Relaxed structures: PtAg5

The outermost plane of Ag on both faces of a (10-10) film of PtAg5 was replaced by Cu, Au or Hg. The film has 18 atoms in its cell. They relaxed, at the in-plane lattice that an earlier step gave it.

A (10-10) film of PtAg5, about 13 Å thick ({11-20} on the underlying hexagonal axes), relaxed in PBEsol:
18
Lattice="4.9201 0 0 0 4.6734 0 0 0 24.3612" pbc="T T F"
Ag 4.88 0 6.597
Ag 3.285 2.337 6.551
Pt 2.443 0 7.881
Ag 0.858 2.337 7.859
Ag 3.259 2.337 9.311
Ag 0.018 0 9.362
Ag 2.475 0 10.756
Ag 0.8 2.337 10.774
Pt 0.021 0 12.181
Ag 3.304 2.337 12.181
Ag 2.475 0 13.605
Ag 0.8 2.337 13.588
Ag 0.018 0 14.999
Ag 3.259 2.337 15.05
Pt 2.443 0 16.48
Ag 0.858 2.337 16.503
Ag 4.88 0 17.764
Ag 3.285 2.337 17.81

A (10-10) film of PtAg5, about 13 Å thick ({11-20} on the underlying hexagonal axes), relaxed in r2SCAN:
18
Lattice="4.9201 0 0 0 4.6734 0 0 0 24.3612" pbc="T T F"
Ag 3.262 2.337 6.4
Ag 4.898 0 6.45
Pt 2.459 0 7.779
Ag 0.841 2.337 7.755
Ag 3.245 2.337 9.228
Ag 0.033 0 9.284
Ag 2.493 0 10.72
Ag 0.787 2.337 10.743
Pt 0.038 0 12.181
Ag 3.291 2.337 12.181
Ag 2.493 0 13.641
Ag 0.787 2.337 13.618
Ag 0.033 0 15.077
Ag 3.245 2.337 15.133
Pt 2.459 0 16.582
Ag 0.841 2.337 16.606
Ag 4.898 0 17.911
Ag 3.262 2.337 17.961

A (10-10) film of PtAg5, about 13 Å thick ({11-20} on the underlying hexagonal axes), with Cu for the outermost Ag, relaxed in PBEsol:
18
Lattice="4.9201 0 0 0 4.6734 0 0 0 24.2589" pbc="T T F"
Cu 4.805 0 6.849
Cu 3.353 2.337 6.807
Pt 2.435 0 7.703
Ag 0.876 2.337 7.7
Ag 0.029 0 9.344
Ag 3.247 2.337 9.299
Ag 2.476 0 10.698
Ag 0.8 2.337 10.721
Pt 0.016 0 12.129
Ag 3.302 2.337 12.129
Ag 0.8 2.337 13.538
Ag 2.476 0 13.561
Ag 0.029 0 14.915
Ag 3.247 2.337 14.96
Pt 2.435 0 16.556
Ag 0.876 2.337 16.559
Cu 4.805 0 17.41
Cu 3.353 2.337 17.452

A (10-10) film of PtAg5, about 13 Å thick ({11-20} on the underlying hexagonal axes), with Cu for the outermost Ag, relaxed in r2SCAN:
18
Lattice="4.9201 0 0 0 4.6734 0 0 0 24.2589" pbc="T T F"
Cu 4.815 0 6.734
Cu 3.345 2.337 6.686
Pt 2.444 0 7.561
Ag 0.864 2.337 7.573
Ag 3.22 2.337 9.213
Ag 0.054 0 9.267
Ag 2.5 0 10.664
Ag 0.777 2.337 10.69
Pt 0.038 0 12.129
Ag 3.281 2.337 12.129
Ag 2.5 0 13.594
Ag 0.777 2.337 13.569
Ag 0.054 0 14.992
Ag 3.22 2.337 15.045
Pt 2.444 0 16.698
Ag 0.864 2.337 16.686
Cu 4.815 0 17.525
Cu 3.345 2.337 17.573

A (10-10) film of PtAg5, about 13 Å thick ({11-20} on the underlying hexagonal axes), with Au for the outermost Ag, relaxed in PBEsol:
18
Lattice="4.9201 0 0 0 4.6734 0 0 0 24.2589" pbc="T T F"
Au 3.346 2.337 6.541
Au 4.845 0 6.577
Pt 2.415 0 7.775
Ag 0.888 2.337 7.789
Ag 0.017 0 9.33
Ag 3.25 2.337 9.287
Ag 2.469 0 10.698
Ag 0.795 2.337 10.723
Pt 0.014 0 12.129
Ag 3.296 2.337 12.129
Ag 0.795 2.337 13.536
Ag 2.469 0 13.561
Ag 0.017 0 14.929
Ag 3.25 2.337 14.972
Pt 2.415 0 16.484
Ag 0.888 2.337 16.47
Au 4.845 0 17.682
Au 3.346 2.337 17.717

A (10-10) film of PtAg5, about 13 Å thick ({11-20} on the underlying hexagonal axes), with Au for the outermost Ag, relaxed in r2SCAN:
18
Lattice="4.9201 0 0 0 4.6734 0 0 0 24.2589" pbc="T T F"
Au 4.859 0 6.437
Au 3.328 2.337 6.403
Pt 2.429 0 7.678
Ag 0.873 2.337 7.69
Ag 3.233 2.337 9.208
Ag 0.034 0 9.254
Ag 2.489 0 10.665
Ag 0.778 2.337 10.694
Pt 0.034 0 12.129
Ag 3.28 2.337 12.129
Ag 2.489 0 13.594
Ag 0.778 2.337 13.565
Ag 0.034 0 15.005
Ag 3.233 2.337 15.051
Pt 2.429 0 16.581
Ag 0.873 2.337 16.568
Au 4.859 0 17.821
Au 3.328 2.337 17.856

A (10-10) film of PtAg5, about 13 Å thick ({11-20} on the underlying hexagonal axes), with Hg for the outermost Ag, relaxed in PBEsol:
18
Lattice="4.9201 0 0 0 4.6734 0 0 0 24.2589" pbc="T T F"
Hg 3.22 2.337 6.341
Hg 0.058 0 6.404
Pt 2.459 0 7.787
Ag 0.848 2.337 7.891
Ag 0.001 0 9.311
Ag 3.267 2.337 9.275
Ag 2.456 0 10.692
Ag 0.807 2.337 10.74
Pt 4.913 0 12.129
Ag 3.298 2.337 12.129
Ag 0.807 2.337 13.519
Ag 2.456 0 13.566
Ag 0.001 0 14.948
Ag 3.267 2.337 14.984
Ag 0.848 2.337 16.367
Pt 2.459 0 16.472
Hg 0.058 0 17.855
Hg 3.22 2.337 17.918

A (10-10) film of PtAg5, about 13 Å thick ({11-20} on the underlying hexagonal axes), with Hg for the outermost Ag, relaxed in r2SCAN:
18
Lattice="4.9201 0 0 0 4.6734 0 0 0 24.2589" pbc="T T F"
Hg 3.178 2.337 6.13
Hg 0.08 0 6.233
Pt 2.472 0 7.661
Ag 0.84 2.337 7.804
Ag 0.017 0 9.236
Ag 3.256 2.337 9.187
Ag 2.478 0 10.646
Ag 0.789 2.337 10.708
Pt 0.018 0 12.129
Ag 3.283 2.337 12.129
Ag 2.478 0 13.613
Ag 0.789 2.337 13.551
Ag 0.017 0 15.023
Ag 3.256 2.337 15.072
Ag 0.84 2.337 16.455
Pt 2.472 0 16.598
Hg 0.08 0 18.025
Hg 3.178 2.337 18.129
